Relaxed structures from a DFT study of interstitial H near the interface of h-BN on monolayer MoS2

They can include metastable forms and reference structures, such as a clean host or a free molecule. Learned potentials proposed many of the starting structures, and made any amorphous part.

A periodic cell (B126HMo26N126S52, net moment 1 μB), relaxed in r2SCAN+rVV10:
331
Lattice="11.4384 0 0 0 19.8119 0 0 0 16.3476" pbc="T T T"
S 1.462 0.008 1.506
S 9.82 0.77 1.507
S 6.739 1.536 1.508
S 3.662 2.298 1.509
S 0.583 3.061 1.508
S 8.936 3.826 1.508
S 5.858 4.587 1.512
S 2.782 5.349 1.512
S 11.139 6.113 1.513
S 8.057 6.876 1.515
S 4.981 7.636 1.516
S 1.903 8.398 1.517
S 10.259 9.162 1.517
S 7.178 9.921 1.517
S 4.102 10.681 1.518
S 1.023 11.444 1.518
S 9.38 12.203 1.517
S 6.3 12.961 1.517
S 3.22 13.723 1.517
S 0.141 14.485 1.516
S 8.501 15.245 1.514
S 5.419 16.006 1.514
S 2.339 16.77 1.513
S 10.701 17.53 1.51
S 7.62 18.294 1.51
S 4.54 19.059 1.51
Mo 8.055 0.263 3.06
Mo 4.98 1.027 3.062
Mo 1.903 1.785 3.059
Mo 10.259 2.553 3.053
Mo 7.177 3.314 3.061
Mo 4.099 4.076 3.063
Mo 1.021 4.843 3.063
Mo 9.379 5.605 3.065
Mo 6.299 6.365 3.067
Mo 3.223 7.127 3.068
Mo 0.142 7.89 3.07
Mo 8.499 8.653 3.07
Mo 5.421 9.413 3.071
Mo 2.344 10.174 3.072
Mo 10.701 10.937 3.072
Mo 7.62 11.696 3.071
Mo 4.542 12.457 3.072
Mo 1.462 13.219 3.071
Mo 9.82 13.98 3.069
Mo 6.741 14.739 3.069
Mo 3.66 15.502 3.068
Mo 0.581 16.264 3.066
Mo 8.941 17.026 3.064
Mo 5.86 17.787 3.064
Mo 2.78 18.55 3.063
Mo 11.145 19.31 3.058
S 1.461 0.009 4.612
S 9.821 0.768 4.601
S 6.739 1.535 4.613
S 3.66 2.296 4.613
S 0.584 3.057 4.606
S 8.937 3.821 4.61
S 5.858 4.583 4.615
S 2.782 5.345 4.617
S 11.138 6.109 4.619
S 8.057 6.872 4.62
S 4.981 7.633 4.622
S 1.904 8.396 4.623
S 10.259 9.16 4.624
S 7.179 9.921 4.625
S 4.103 10.681 4.626
S 1.023 11.444 4.625
S 9.38 12.205 4.625
S 6.3 12.964 4.625
S 3.221 13.726 4.624
S 0.141 14.489 4.622
S 8.501 15.249 4.62
S 5.42 16.01 4.62
S 2.338 16.773 4.619
S 10.701 17.535 4.615
S 7.621 18.297 4.615
S 4.539 19.06 4.615
H 10.432 2.197 6.546
N 10.437 2.197 7.591
B 0.138 1.208 7.853
N 1.454 1.718 7.922
B 9.016 1.7 7.872
N 7.983 2.663 7.934
B 1.73 3.14 7.937
B 10.723 3.673 7.888
B 8.254 4.087 7.939
B 5.806 4.552 7.943
N 7.173 5.021 7.95
N 5.54 9.741 7.931
B 5.813 11.157 7.927
B 3.362 11.628 7.946
N 7.175 11.629 7.934
N 4.724 12.1 7.933
N 11.259 13.043 7.949
B 0.094 14.457 7.943
B 9.893 19.165 7.939
N 11.26 19.644 7.915
B 4.989 0.298 8.028
N 8.801 0.306 7.954
B 2.553 0.766 7.973
N 6.351 0.775 8.019
N 3.903 1.246 7.996
B 6.61 2.188 7.973
B 4.172 2.662 7.964
N 5.532 3.135 7.959
N 3.082 3.607 7.955
N 0.635 4.085 7.965
N 9.624 4.556 7.97
B 3.358 5.028 7.971
B 0.913 5.513 8.027
N 4.72 5.494 7.953
N 2.27 5.97 8.021
B 9.897 5.985 8.03
B 7.445 6.444 7.973
B 4.993 6.913 7.956
N 8.807 6.913 8.026
B 2.544 7.389 8.018
N 6.357 7.381 7.956
N 3.905 7.855 7.978
B 9.081 8.332 8.023
B 6.63 8.8 7.952
B 4.178 9.272 7.955
N 7.992 9.27 7.98
B 1.727 9.744 8.009
N 3.088 10.213 7.969
B 10.715 10.216 8.014
N 0.637 10.685 8.006
B 8.264 10.686 7.961
N 9.625 11.157 7.979
B 0.91 12.1 7.963
N 2.272 12.571 7.951
B 9.898 12.572 7.954
B 7.447 13.044 7.95
B 4.997 13.515 7.963
N 8.808 13.517 7.952
B 2.546 13.984 7.959
N 6.358 13.988 7.978
N 3.907 14.458 7.986
N 1.456 14.929 7.956
B 9.08 14.93 7.965
B 6.629 15.401 8.016
N 10.442 15.404 7.951
B 4.18 15.869 8.023
N 7.991 15.876 8.01
B 1.731 16.339 7.977
N 3.09 16.814 8.023
B 10.715 16.813 7.956
N 0.639 17.286 7.965
B 8.259 17.285 8.013
N 9.624 17.764 7.972
B 3.364 18.223 8.027
B 0.919 18.689 7.96
N 2.272 19.171 7.991
B 7.43 19.637 8.018
N 11.258 6.442 8.065
B 0.093 7.863 8.064
N 1.454 8.328 8.051
N 10.441 8.799 8.056
N 5.54 16.344 8.056
B 5.809 17.754 8.063
N 7.171 18.23 8.055
N 4.721 18.7 8.061
N 4.996 0.303 11.246
B 8.808 0.301 11.231
N 2.545 0.775 11.236
B 6.357 0.774 11.244
N 0.094 1.246 11.209
B 3.907 1.246 11.246
B 1.458 1.718 11.23
N 9.082 1.718 11.21
N 6.63 2.19 11.235
B 10.443 2.19 11.223
N 4.179 2.662 11.242
B 7.99 2.663 11.23
N 1.728 3.133 11.227
B 5.541 3.134 11.245
B 3.091 3.606 11.243
N 10.715 3.604 11.211
B 0.64 4.078 11.231
N 8.264 4.076 11.226
N 5.813 4.548 11.242
B 9.625 4.55 11.231
N 3.362 5.02 11.243
B 7.174 5.022 11.242
N 0.911 5.491 11.237
B 4.724 5.493 11.248
B 2.273 5.965 11.247
N 9.898 5.963 11.237
N 7.446 6.435 11.244
B 11.26 6.436 11.245
N 4.995 6.906 11.249
B 8.808 6.908 11.247
N 2.545 7.378 11.249
N 0.093 7.849 11.249
N 9.08 8.321 11.25
N 7.446 13.038 11.25
N 0.093 14.454 11.249
N 9.081 14.925 11.248
N 6.63 15.397 11.249
B 10.442 15.395 11.249
B 7.991 15.867 11.25
N 1.727 16.341 11.248
N 10.715 16.812 11.242
B 0.638 17.282 11.245
N 8.264 17.284 11.243
N 5.813 17.756 11.249
B 9.625 17.753 11.242
N 3.361 18.228 11.248
B 7.174 18.226 11.247
N 0.91 18.699 11.235
B 2.273 19.17 11.244
N 9.898 19.171 11.226
N 7.447 19.643 11.236
B 11.26 19.64 11.229
B 6.357 7.38 11.251
B 3.906 7.851 11.252
B 1.455 8.322 11.252
N 6.629 8.793 11.251
B 10.442 8.794 11.253
N 4.178 9.265 11.251
B 7.991 9.266 11.253
N 1.727 9.737 11.252
B 5.54 9.737 11.252
B 3.089 10.209 11.253
N 10.714 10.208 11.252
B 0.638 10.68 11.253
N 8.263 10.68 11.251
N 5.812 11.152 11.251
B 9.625 11.152 11.253
N 3.361 11.623 11.251
B 7.174 11.623 11.252
N 0.91 12.095 11.251
B 4.723 12.095 11.252
B 2.272 12.567 11.252
N 9.897 12.567 11.25
B 11.259 13.038 11.251
N 4.995 13.51 11.251
B 8.808 13.509 11.251
N 2.544 13.982 11.25
B 6.357 13.981 11.251
B 3.906 14.453 11.252
B 1.455 14.924 11.251
N 4.178 15.869 11.251
B 5.54 16.339 11.252
B 3.089 16.811 11.252
B 4.724 18.698 11.252
N 11.26 6.432 14.433
B 0.094 7.847 14.439
N 10.443 8.79 14.446
N 5.541 16.338 14.44
B 5.813 17.752 14.437
N 7.174 18.225 14.442
N 4.724 18.695 14.439
B 4.996 0.298 14.475
N 8.807 0.299 14.509
B 2.545 0.77 14.523
N 6.357 0.77 14.478
B 0.094 1.243 14.55
N 3.907 1.242 14.505
N 1.456 1.714 14.543
B 9.08 1.714 14.531
B 6.629 2.185 14.519
N 10.443 2.187 14.539
B 4.178 2.657 14.53
N 7.991 2.658 14.525
B 1.728 3.131 14.529
N 5.54 3.129 14.534
N 3.089 3.602 14.528
B 10.716 3.603 14.514
N 0.639 4.074 14.498
B 8.265 4.074 14.522
B 5.813 4.545 14.543
N 9.627 4.545 14.492
B 3.361 5.018 14.52
N 7.175 5.016 14.529
B 0.911 5.49 14.469
N 4.723 5.489 14.537
N 2.272 5.961 14.477
B 9.899 5.961 14.466
B 7.448 6.432 14.519
B 4.996 6.904 14.538
N 8.81 6.903 14.473
B 2.544 7.376 14.482
N 6.358 7.375 14.538
N 3.905 7.847 14.519
N 1.455 8.319 14.45
B 9.082 8.318 14.479
B 6.631 8.79 14.547
B 4.178 9.262 14.543
N 7.993 9.261 14.521
B 1.727 9.733 14.492
N 3.088 10.205 14.531
B 10.715 10.205 14.486
N 0.638 10.676 14.494
B 8.265 10.677 14.538
N 9.626 11.148 14.519
B 0.911 12.091 14.535
N 2.272 12.564 14.546
B 9.898 12.563 14.543
B 7.447 13.036 14.546
N 11.26 13.035 14.547
B 4.997 13.508 14.534
N 8.809 13.508 14.542
B 2.546 13.979 14.538
N 6.358 13.98 14.517
N 3.908 14.452 14.51
N 1.457 14.923 14.539
B 9.081 14.923 14.527
B 6.63 15.395 14.479
N 10.443 15.395 14.541
B 4.18 15.866 14.475
N 7.992 15.867 14.482
B 1.729 16.337 14.521
N 3.091 16.809 14.476
B 10.715 16.809 14.534
N 0.639 17.281 14.532
B 8.263 17.281 14.478
N 9.625 17.753 14.509
B 3.363 18.223 14.474
B 0.912 18.695 14.534
N 2.273 19.167 14.508
B 9.897 19.167 14.527
B 7.446 19.639 14.477
N 11.26 19.639 14.547
N 5.54 9.733 14.567
B 5.813 11.149 14.571
B 3.362 11.621 14.552
N 7.176 11.621 14.563
N 4.724 12.093 14.565
B 0.094 14.451 14.552

A periodic cell (B126HMo26N126S52, charge -1), relaxed in r2SCAN+rVV10:
331
Lattice="11.4384 0 0 0 19.8119 0 0 0 16.3476" pbc="T T T"
S 5.021 0.372 1.519
S 1.95 1.134 1.516
S 10.302 1.9 1.524
S 7.215 2.666 1.515
S 4.143 3.427 1.518
S 1.069 4.194 1.516
S 9.421 4.958 1.517
S 6.341 5.715 1.52
S 3.264 6.476 1.521
S 0.183 7.24 1.523
S 8.542 8 1.523
S 5.462 8.758 1.523
S 2.38 9.522 1.524
S 10.74 10.284 1.524
S 7.663 11.043 1.525
S 4.582 11.805 1.525
S 1.501 12.567 1.525
S 9.862 13.327 1.524
S 6.785 14.089 1.524
S 3.703 14.85 1.524
S 0.623 15.608 1.522
S 8.983 16.37 1.521
S 5.902 17.133 1.522
S 2.825 17.893 1.521
S 11.184 18.651 1.516
S 8.097 19.417 1.515
Mo 0.197 0.615 3.063
Mo 8.526 1.386 3.062
Mo 5.46 2.155 3.067
Mo 2.386 2.917 3.066
Mo 10.748 3.696 3.064
Mo 7.661 4.443 3.067
Mo 4.584 5.205 3.07
Mo 1.506 5.97 3.071
Mo 9.863 6.732 3.071
Mo 6.782 7.49 3.072
Mo 3.703 8.252 3.074
Mo 0.623 9.015 3.075
Mo 8.984 9.776 3.075
Mo 5.903 10.536 3.076
Mo 2.823 11.299 3.076
Mo 11.181 12.06 3.076
Mo 8.105 12.821 3.075
Mo 5.025 13.582 3.075
Mo 1.944 14.343 3.075
Mo 10.303 15.103 3.073
Mo 7.225 15.866 3.072
Mo 4.144 16.627 3.073
Mo 1.066 17.386 3.071
Mo 9.422 18.15 3.067
Mo 6.341 18.913 3.069
Mo 3.265 19.674 3.068
S 5.021 0.373 4.617
S 1.949 1.135 4.614
S 10.302 1.898 4.585
S 7.215 2.664 4.614
S 4.142 3.425 4.616
S 1.069 4.191 4.616
S 9.42 4.955 4.617
S 6.342 5.71 4.619
S 3.264 6.473 4.621
S 0.183 7.237 4.622
S 8.542 7.997 4.623
S 5.462 8.756 4.625
S 2.381 9.52 4.626
S 10.74 10.283 4.626
S 7.664 11.043 4.626
S 4.583 11.805 4.627
S 1.501 12.568 4.627
S 9.863 13.329 4.626
S 6.785 14.091 4.625
S 3.704 14.853 4.625
S 0.623 15.612 4.623
S 8.983 16.375 4.621
S 5.903 17.137 4.62
S 2.825 17.896 4.62
S 11.183 18.654 4.616
S 8.098 19.419 4.615
H 10.293 1.845 6.64
N 10.29 1.84 7.72
B 5.658 4.199 7.937
B 3.21 4.675 7.94
N 4.572 5.142 7.929
B 7.295 6.091 7.949
B 4.845 6.562 7.946
B 11.383 7.511 7.949
N 10.293 8.448 7.946
B 10.566 9.865 7.949
B 9.748 12.22 7.95
B 11.383 14.103 7.939
B 8.93 14.576 7.938
N 10.293 15.05 7.927
N 7.841 15.521 7.95
B 10.566 16.46 7.943
B 5.659 17.4 7.947
N 4.572 18.348 7.946
B 2.403 0.415 7.986
N 6.204 0.423 7.978
N 3.754 0.895 7.967
B 11.423 0.858 7.967
B 8.873 1.349 7.964
N 1.304 1.366 8.008
B 6.463 1.836 7.979
B 4.024 2.31 7.952
N 7.836 2.309 8.001
B 1.581 2.787 7.981
N 5.385 2.782 7.955
N 2.932 3.255 7.957
B 10.573 3.314 7.962
N 0.485 3.732 8.001
B 8.105 3.733 7.977
N 9.474 4.202 8.001
N 7.024 4.668 7.953
B 0.764 5.159 7.978
N 2.122 5.617 7.958
B 9.747 5.632 7.978
N 11.109 6.09 7.973
N 8.657 6.561 7.962
B 2.397 7.037 7.957
N 6.207 7.03 7.958
N 3.758 7.504 7.973
N 1.307 7.976 7.964
B 8.93 7.981 7.951
B 6.479 8.449 7.985
B 4.031 8.921 8.011
N 7.841 8.92 7.978
B 1.58 9.393 7.984
N 5.392 9.39 8.034
N 2.941 9.861 8.033
N 0.49 10.333 7.973
B 8.113 10.336 7.983
B 5.663 10.805 8.047
N 9.475 10.806 7.961
B 3.214 11.276 8.044
N 7.024 11.277 8.029
B 0.763 11.748 7.977
N 2.124 12.217 8.023
B 7.296 12.691 8.001
N 11.111 12.69 7.95
B 4.846 13.16 8.039
N 8.658 13.163 7.961
B 2.396 13.63 7.998
N 6.207 13.633 8.02
N 3.757 14.103 8.02
N 1.307 14.574 7.961
B 6.479 15.045 7.973
B 4.029 15.514 7.974
B 1.58 15.985 7.953
N 5.389 15.989 7.967
N 2.939 16.46 7.958
N 0.489 16.933 7.962
B 8.111 16.932 7.951
N 9.476 17.41 7.962
B 3.213 17.871 7.95
N 7.022 17.877 7.965
B 0.769 18.337 7.987
N 2.122 18.82 7.981
B 9.746 18.813 7.988
B 7.283 19.284 7.985
N 11.111 19.292 8.011
B 4.841 19.759 7.953
N 8.654 19.764 8.01
N 4.574 11.747 8.073
N 2.394 0.423 11.234
B 6.206 0.422 11.241
B 3.756 0.894 11.244
N 11.381 0.894 11.207
B 1.307 1.366 11.229
N 8.931 1.366 11.206
N 6.479 1.838 11.232
B 10.292 1.838 11.222
N 4.028 2.31 11.241
B 7.839 2.311 11.228
N 1.577 2.781 11.226
B 5.39 2.782 11.243
B 2.94 3.254 11.242
N 10.564 3.253 11.207
B 0.489 3.726 11.229
N 8.113 3.725 11.226
N 5.662 4.197 11.242
B 9.474 4.199 11.229
N 3.211 4.668 11.244
B 7.023 4.67 11.242
N 0.76 5.14 11.236
B 4.573 5.141 11.249
B 2.122 5.613 11.247
N 9.747 5.611 11.236
N 7.296 6.083 11.245
B 11.109 6.085 11.244
B 8.657 6.556 11.247
N 11.381 7.498 11.249
N 1.577 15.989 11.25
N 10.564 16.46 11.245
B 0.487 16.93 11.247
N 8.113 16.932 11.244
N 5.662 17.404 11.248
B 9.474 17.402 11.242
N 3.211 17.876 11.247
B 7.023 17.874 11.245
N 0.76 18.347 11.235
B 4.573 18.347 11.249
B 2.122 18.818 11.242
N 9.747 18.819 11.225
N 7.296 19.291 11.233
B 11.109 19.288 11.229
N 4.845 19.763 11.243
B 8.657 19.761 11.228
N 4.845 6.555 11.25
N 2.394 7.026 11.25
B 6.206 7.028 11.252
B 3.755 7.5 11.254
B 1.304 7.971 11.253
N 8.93 7.97 11.251
N 6.479 8.441 11.253
B 10.291 8.442 11.253
N 4.027 8.913 11.253
B 7.84 8.914 11.255
N 1.576 9.384 11.254
B 5.389 9.386 11.255
B 2.938 9.857 11.255
N 10.563 9.856 11.254
B 0.487 10.328 11.255
N 8.113 10.328 11.254
N 5.661 10.8 11.254
B 9.474 10.8 11.256
N 3.21 11.272 11.254
B 7.023 11.272 11.256
N 0.759 11.743 11.255
B 4.572 11.743 11.256
B 2.121 12.215 11.256
N 9.746 12.215 11.254
N 7.295 12.687 11.254
B 11.108 12.686 11.255
N 4.844 13.159 11.254
B 8.657 13.158 11.255
N 2.393 13.63 11.254
B 6.206 13.63 11.255
B 3.755 14.101 11.255
N 11.381 14.102 11.253
B 1.304 14.572 11.254
N 8.93 14.574 11.251
N 6.479 15.046 11.252
B 10.291 15.044 11.252
N 4.028 15.518 11.253
B 7.84 15.516 11.252
B 5.389 15.988 11.253
B 2.938 16.459 11.252
B 11.379 0.893 14.439
B 8.929 1.364 14.441
N 10.29 1.836 14.407
B 10.562 3.251 14.448
N 4.571 11.742 14.432
B 2.391 0.421 14.506
N 6.206 0.421 14.514
N 3.753 0.893 14.528
N 1.302 1.365 14.455
B 6.479 1.836 14.511
B 4.026 2.308 14.54
N 7.84 2.307 14.461
B 1.574 2.779 14.486
N 5.389 2.779 14.539
N 2.935 3.251 14.527
N 0.485 3.722 14.466
B 8.112 3.722 14.491
N 9.473 4.194 14.467
N 7.023 4.665 14.531
B 0.758 5.138 14.519
N 2.119 5.609 14.543
B 9.745 5.609 14.52
B 7.295 6.082 14.546
N 11.107 6.081 14.527
N 8.656 6.553 14.539
B 2.393 7.026 14.545
N 6.206 7.026 14.54
N 3.755 7.498 14.528
N 1.304 7.969 14.538
B 6.477 8.442 14.517
B 4.027 8.913 14.492
N 7.839 8.913 14.525
B 1.577 9.384 14.521
N 5.389 9.384 14.469
N 2.938 9.855 14.472
N 0.488 10.327 14.531
B 8.111 10.328 14.521
B 5.661 10.8 14.458
N 9.473 10.799 14.544
B 3.21 11.27 14.462
N 7.022 11.271 14.476
B 0.76 11.742 14.528
N 2.121 12.213 14.482
B 7.294 12.685 14.503
B 4.843 13.156 14.466
N 8.655 13.157 14.542
B 2.393 13.628 14.506
N 6.204 13.629 14.483
N 3.754 14.1 14.483
N 1.304 14.571 14.541
B 6.477 15.043 14.528
B 4.026 15.514 14.527
N 7.839 15.516 14.548
B 1.576 15.987 14.549
N 5.388 15.987 14.532
N 2.937 16.459 14.541
N 0.486 16.932 14.537
B 8.112 16.931 14.542
N 9.474 17.404 14.521
B 3.209 17.874 14.547
N 7.023 17.875 14.531
B 0.758 18.347 14.507
N 2.119 18.819 14.514
B 9.746 18.818 14.478
B 7.296 19.289 14.506
N 11.108 19.29 14.452
B 4.844 19.761 14.543
N 8.657 19.761 14.452
B 5.661 4.194 14.554
B 3.209 4.666 14.554
N 4.571 5.138 14.566
B 4.844 6.554 14.552
B 11.38 7.497 14.554
B 8.928 7.969 14.553
N 10.291 8.44 14.558
B 10.563 9.856 14.556
B 9.745 12.214 14.555
N 11.108 12.685 14.554
B 11.381 14.1 14.564
B 8.928 14.572 14.562
N 10.291 15.044 14.572
B 10.563 16.46 14.551
B 5.661 17.402 14.55
N 4.571 18.346 14.55

A periodic cell (B126HMo26N126S52, charge -1), relaxed in r2SCAN+rVV10:
331
Lattice="11.4384 0 0 0 19.8119 0 0 0 16.3476" pbc="T T T"
S 4.928 0.731 1.518
S 1.855 1.498 1.514
S 10.204 2.264 1.514
S 7.125 3.021 1.518
S 4.049 3.783 1.518
S 0.969 4.547 1.519
S 9.326 5.307 1.52
S 6.246 6.064 1.52
S 3.165 6.828 1.522
S 0.086 7.59 1.522
S 8.447 8.349 1.523
S 5.366 9.11 1.523
S 2.284 9.873 1.523
S 10.646 10.634 1.523
S 7.569 11.395 1.524
S 4.487 12.157 1.524
S 1.407 12.917 1.523
S 9.768 13.678 1.523
S 6.687 14.441 1.524
S 3.609 15.201 1.523
S 0.529 15.958 1.519
S 8.882 16.723 1.518
S 5.806 17.489 1.521
S 2.734 18.25 1.518
S 11.086 19.015 1.525
S 7.999 19.781 1.516
Mo 3.17 0.222 3.066
Mo 0.094 1.002 3.061
Mo 8.445 1.75 3.065
Mo 5.369 2.511 3.068
Mo 2.291 3.276 3.068
Mo 10.648 4.039 3.068
Mo 7.566 4.797 3.069
Mo 4.488 5.559 3.071
Mo 1.408 6.321 3.072
Mo 9.767 7.082 3.072
Mo 6.687 7.841 3.073
Mo 3.607 8.604 3.074
Mo 0.527 9.366 3.074
Mo 8.889 10.126 3.074
Mo 5.809 10.888 3.075
Mo 2.728 11.65 3.075
Mo 11.087 12.41 3.074
Mo 8.01 13.172 3.074
Mo 4.928 13.933 3.074
Mo 1.85 14.693 3.073
Mo 10.207 15.457 3.07
Mo 7.127 16.219 3.071
Mo 4.05 16.98 3.071
Mo 0.981 17.733 3.066
Mo 9.31 18.505 3.065
Mo 6.245 19.272 3.068
S 4.926 0.732 4.616
S 1.853 1.497 4.614
S 10.204 2.262 4.614
S 7.125 3.018 4.617
S 4.049 3.78 4.619
S 0.969 4.544 4.619
S 9.326 5.304 4.62
S 6.246 6.061 4.622
S 3.166 6.825 4.623
S 0.086 7.588 4.623
S 8.447 8.347 4.624
S 5.366 9.109 4.625
S 2.284 9.872 4.625
S 10.646 10.634 4.625
S 7.569 11.396 4.625
S 4.487 12.158 4.625
S 1.407 12.918 4.624
S 9.768 13.681 4.622
S 6.688 14.443 4.623
S 3.609 15.203 4.622
S 0.529 15.961 4.619
S 8.883 16.726 4.618
S 5.806 17.492 4.619
S 2.734 18.253 4.616
S 11.087 19.02 4.587
S 8 19.783 4.615
H 11.129 19.17 6.642
N 11.135 19.183 7.72
B 6.503 1.728 7.946
B 4.055 2.203 7.948
N 5.416 2.67 7.93
B 5.69 4.09 7.932
B 3.241 4.566 7.949
N 7.053 4.559 7.942
N 4.603 5.032 7.949
B 9.775 5.509 7.949
N 11.137 5.976 7.944
B 11.411 7.394 7.941
B 0.79 11.632 7.949
B 9.775 12.105 7.948
N 11.138 12.578 7.932
B 11.411 13.988 7.936
B 8.956 14.46 7.95
N 10.321 14.939 7.947
B 2.425 0.316 7.991
N 6.23 0.311 7.966
N 3.777 0.784 7.968
B 11.418 0.843 7.972
N 1.33 1.261 8.017
B 8.951 1.262 7.993
N 10.319 1.731 8.02
N 7.87 2.197 7.966
B 1.608 2.688 7.995
N 2.966 3.146 7.966
B 10.592 3.16 7.998
N 0.515 3.618 7.992
B 8.14 3.619 7.953
N 9.502 4.089 7.973
B 0.79 5.039 7.954
N 2.151 5.505 7.955
B 7.325 5.978 7.963
B 4.876 6.449 7.983
N 8.686 6.448 7.962
B 2.425 6.922 7.968
N 6.237 6.919 8.004
N 3.787 7.39 8.008
N 1.335 7.862 7.963
B 8.959 7.865 7.971
B 6.509 8.335 8.031
N 10.321 8.335 7.954
B 4.059 8.805 8.035
N 7.87 8.806 8.021
B 1.608 9.277 7.976
N 2.969 9.746 8.026
B 10.593 9.749 7.953
N 0.517 10.22 7.957
B 8.142 10.22 8.009
N 9.503 10.692 7.972
B 3.242 11.159 8.015
N 7.052 11.163 8.04
N 4.602 11.632 8.045
N 2.152 12.103 7.977
B 7.324 12.574 7.995
B 4.874 13.043 8.001
N 8.686 13.05 7.963
B 2.425 13.514 7.963
N 6.234 13.518 7.994
N 3.785 13.989 7.977
N 1.335 14.461 7.954
B 6.504 14.929 7.961
B 4.058 15.399 7.957
N 7.867 15.405 7.965
B 1.614 15.865 7.973
N 5.417 15.876 7.954
N 2.967 16.348 7.974
B 10.59 16.342 7.968
N 0.518 16.821 7.99
B 8.128 16.813 7.978
B 5.686 17.288 7.955
N 9.499 17.293 7.995
B 3.248 17.756 7.982
N 7.049 17.764 7.977
B 0.831 18.199 7.96
N 4.599 18.236 7.969
N 2.15 18.708 8.007
B 9.718 18.69 7.964
B 7.308 19.177 7.985
B 4.869 19.651 7.959
N 8.681 19.651 8.011
N 5.42 9.276 8.068
B 5.692 10.689 8.053
N 2.423 0.316 11.227
B 6.235 0.317 11.245
B 3.786 0.789 11.243
N 11.41 0.787 11.207
B 1.335 1.261 11.229
N 8.959 1.259 11.226
N 6.508 1.731 11.242
B 10.32 1.733 11.229
N 4.057 2.203 11.243
B 7.869 2.205 11.242
N 1.606 2.674 11.234
B 5.419 2.676 11.248
B 2.968 3.148 11.245
N 10.593 3.146 11.233
B 0.516 3.619 11.241
N 8.142 3.618 11.243
N 5.691 4.09 11.248
B 9.503 4.091 11.244
N 3.239 4.561 11.247
B 7.052 4.563 11.249
N 0.788 5.033 11.245
B 2.15 5.506 11.249
N 9.775 5.504 11.247
N 7.324 5.976 11.249
B 11.137 5.977 11.249
N 2.422 6.919 11.25
N 11.409 7.391 11.25
N 11.41 13.995 11.247
B 1.333 14.465 11.249
N 8.959 14.467 11.247
B 10.32 14.936 11.245
N 4.057 15.411 11.25
B 7.869 15.409 11.249
N 1.605 15.882 11.238
B 2.968 16.353 11.245
N 10.593 16.354 11.229
B 0.516 16.823 11.231
N 8.142 16.826 11.237
N 5.691 17.298 11.247
B 9.503 17.295 11.231
N 3.24 17.769 11.237
B 7.052 17.769 11.244
N 0.789 18.241 11.208
B 4.602 18.241 11.247
B 2.152 18.713 11.23
N 9.776 18.713 11.208
N 7.325 19.185 11.235
B 11.138 19.184 11.223
N 4.874 19.656 11.243
B 8.685 19.657 11.229
B 4.601 5.034 11.251
N 4.873 6.448 11.25
B 8.686 6.449 11.251
B 6.235 6.92 11.252
B 3.784 7.392 11.252
B 1.332 7.863 11.252
N 8.958 7.863 11.25
N 6.507 8.334 11.251
B 10.32 8.335 11.252
N 4.056 8.806 11.251
B 7.869 8.806 11.252
N 1.605 9.278 11.251
B 5.418 9.278 11.253
B 2.966 9.749 11.253
N 10.592 9.749 11.251
B 0.515 10.221 11.253
N 8.141 10.221 11.252
N 5.69 10.693 11.252
B 9.503 10.692 11.253
N 3.239 11.165 11.253
B 7.052 11.164 11.254
N 0.788 11.636 11.252
B 4.601 11.636 11.255
B 2.15 12.107 11.254
N 9.775 12.108 11.252
N 7.324 12.58 11.253
B 11.137 12.578 11.253
N 4.873 13.052 11.254
B 8.686 13.05 11.253
N 2.422 13.524 11.252
B 6.235 13.523 11.255
B 3.784 13.994 11.254
N 6.508 14.939 11.252
B 5.419 15.881 11.253
B 11.41 0.788 14.432
N 1.333 1.26 14.445
N 10.321 1.731 14.441
N 5.419 9.279 14.432
B 5.691 10.694 14.449
B 9.777 18.713 14.45
N 11.138 19.185 14.411
B 2.422 0.317 14.478
N 6.236 0.316 14.531
N 3.783 0.788 14.515
B 8.96 1.259 14.473
B 6.509 1.731 14.544
B 4.056 2.203 14.543
N 7.871 2.202 14.515
B 1.605 2.675 14.496
N 2.966 3.146 14.53
B 10.593 3.146 14.493
N 0.516 3.617 14.5
B 8.142 3.618 14.536
N 9.504 4.089 14.521
B 3.24 4.562 14.547
N 7.053 4.562 14.55
B 0.789 5.033 14.541
N 4.602 5.035 14.546
N 2.151 5.505 14.54
B 9.776 5.505 14.546
B 7.325 5.979 14.532
N 8.687 6.45 14.533
B 4.875 6.45 14.514
B 2.424 6.921 14.529
N 6.236 6.922 14.493
N 3.786 7.393 14.489
N 1.335 7.864 14.533
B 8.958 7.865 14.525
B 6.508 8.337 14.468
N 10.321 8.336 14.542
B 4.058 8.808 14.465
N 7.869 8.808 14.477
B 1.608 9.279 14.523
N 2.969 9.75 14.474
B 10.593 9.751 14.546
N 0.517 10.222 14.543
B 8.141 10.223 14.491
N 9.503 10.694 14.528
B 3.241 11.165 14.488
N 7.052 11.166 14.461
N 4.602 11.637 14.458
N 2.152 12.108 14.526
B 7.324 12.58 14.507
B 4.874 13.051 14.503
N 8.686 13.053 14.538
B 2.423 13.523 14.543
N 6.235 13.524 14.509
N 3.785 13.995 14.528
B 8.959 14.468 14.549
B 6.508 14.938 14.544
N 10.321 14.941 14.545
B 4.057 15.411 14.547
N 7.87 15.412 14.539
B 1.606 15.884 14.528
N 5.419 15.883 14.55
N 2.967 16.356 14.529
B 10.594 16.355 14.507
N 0.517 16.828 14.482
B 8.143 16.826 14.522
B 5.691 17.298 14.549
N 9.505 17.299 14.477
B 3.239 17.771 14.517
N 7.054 17.77 14.524
B 0.789 18.242 14.454
N 4.601 18.242 14.533
N 2.15 18.714 14.463
B 7.326 19.185 14.512
B 4.873 19.657 14.536
N 8.688 19.656 14.457
N 5.419 2.675 14.561
B 5.691 4.091 14.561
N 11.138 5.977 14.55
B 11.411 7.393 14.554
B 0.79 11.637 14.553
B 9.775 12.109 14.552
N 11.138 12.581 14.569
B 11.41 13.996 14.564
N 1.334 14.468 14.551
